Relaxed structures: TiN(001) on BeO(10−10) (wurtzite structure)

The metal film is strained to fit the substrate, and the learned potential PET-MAD placed it. DFT then relaxed the substrate's upper half and the film's two nearest planes, with the rest of the film rigid.

The substrate's slab alone (24 Be and 24 O atoms), relaxed in r2SCAN+rVV10:
48
Lattice="0 4.3624 0 -8.06 0 0 0 0 27.5359" pbc="T T F"
O -5.374 2.053 5.5
O -2.688 2.053 5.5
O -0.001 2.053 5.5
Be -5.374 3.52 5.75
Be -2.687 3.52 5.75
Be -0.001 3.52 5.75
Be -6.717 1.495 6.079
Be -4.031 1.495 6.079
Be -1.344 1.495 6.079
O -6.718 4.211 6.15
O -4.031 4.211 6.15
O -1.344 4.211 6.15
Be -6.717 0.046 7.84
Be -4.03 0.046 7.84
Be -1.344 0.046 7.84
O -6.717 1.653 7.819
O -4.03 1.653 7.819
O -1.343 1.653 7.819
Be -5.373 2.186 8.544
Be -2.687 2.186 8.544
Be 0 2.186 8.544
O -5.373 3.834 8.544
O -2.687 3.834 8.544
O 0 3.834 8.544
Be -5.376 0.004 10.136
Be -2.689 0.004 10.136
Be -0.003 0.004 10.136
O -5.376 1.651 10.136
O -2.689 1.651 10.136
O -0.003 1.651 10.136
Be -6.72 2.225 10.828
Be -4.033 2.225 10.828
Be -1.346 2.225 10.828
O -6.719 3.831 10.845
O -4.033 3.831 10.845
O -1.346 3.831 10.845
O -6.72 2.026 12.523
O -4.034 2.026 12.523
O -1.347 2.026 12.523
Be -6.72 3.671 12.6
Be -4.034 3.671 12.6
Be -1.347 3.671 12.6
Be -5.377 1.335 12.916
Be -2.691 1.335 12.916
Be -0.004 1.335 12.916
O -5.377 4.232 13.166
O -2.691 4.232 13.166
O -0.004 4.232 13.166

The strained film alone (16 N and 16 Ti atoms), relaxed in r2SCAN+rVV10:
32
Lattice="0 4.3624 0 -8.06 0 0 0 0 27.5359" pbc="T T F"
N -5.342 1.368 15.248
N -1.312 1.368 15.248
N -7.357 3.549 15.248
N -3.327 3.549 15.248
Ti -7.356 1.367 15.411
Ti -3.326 1.367 15.411
Ti -5.342 3.549 15.411
Ti -1.311 3.549 15.411
N -7.357 1.368 17.419
Ti -5.342 1.368 17.425
N -3.327 1.368 17.419
Ti -1.312 1.368 17.425
Ti -7.357 3.55 17.425
N -5.342 3.549 17.419
Ti -3.327 3.55 17.425
N -1.312 3.549 17.419
Ti -7.357 1.367 19.559
N -5.342 1.367 19.559
Ti -3.327 1.367 19.559
N -1.312 1.367 19.559
N -7.357 3.548 19.559
Ti -5.342 3.548 19.559
N -3.327 3.548 19.559
Ti -1.312 3.548 19.559
N -7.357 1.367 21.672
Ti -5.342 1.367 21.672
N -3.327 1.367 21.672
Ti -1.312 1.367 21.672
Ti -7.357 3.548 21.672
N -5.342 3.548 21.672
Ti -3.327 3.548 21.672
N -1.312 3.548 21.672
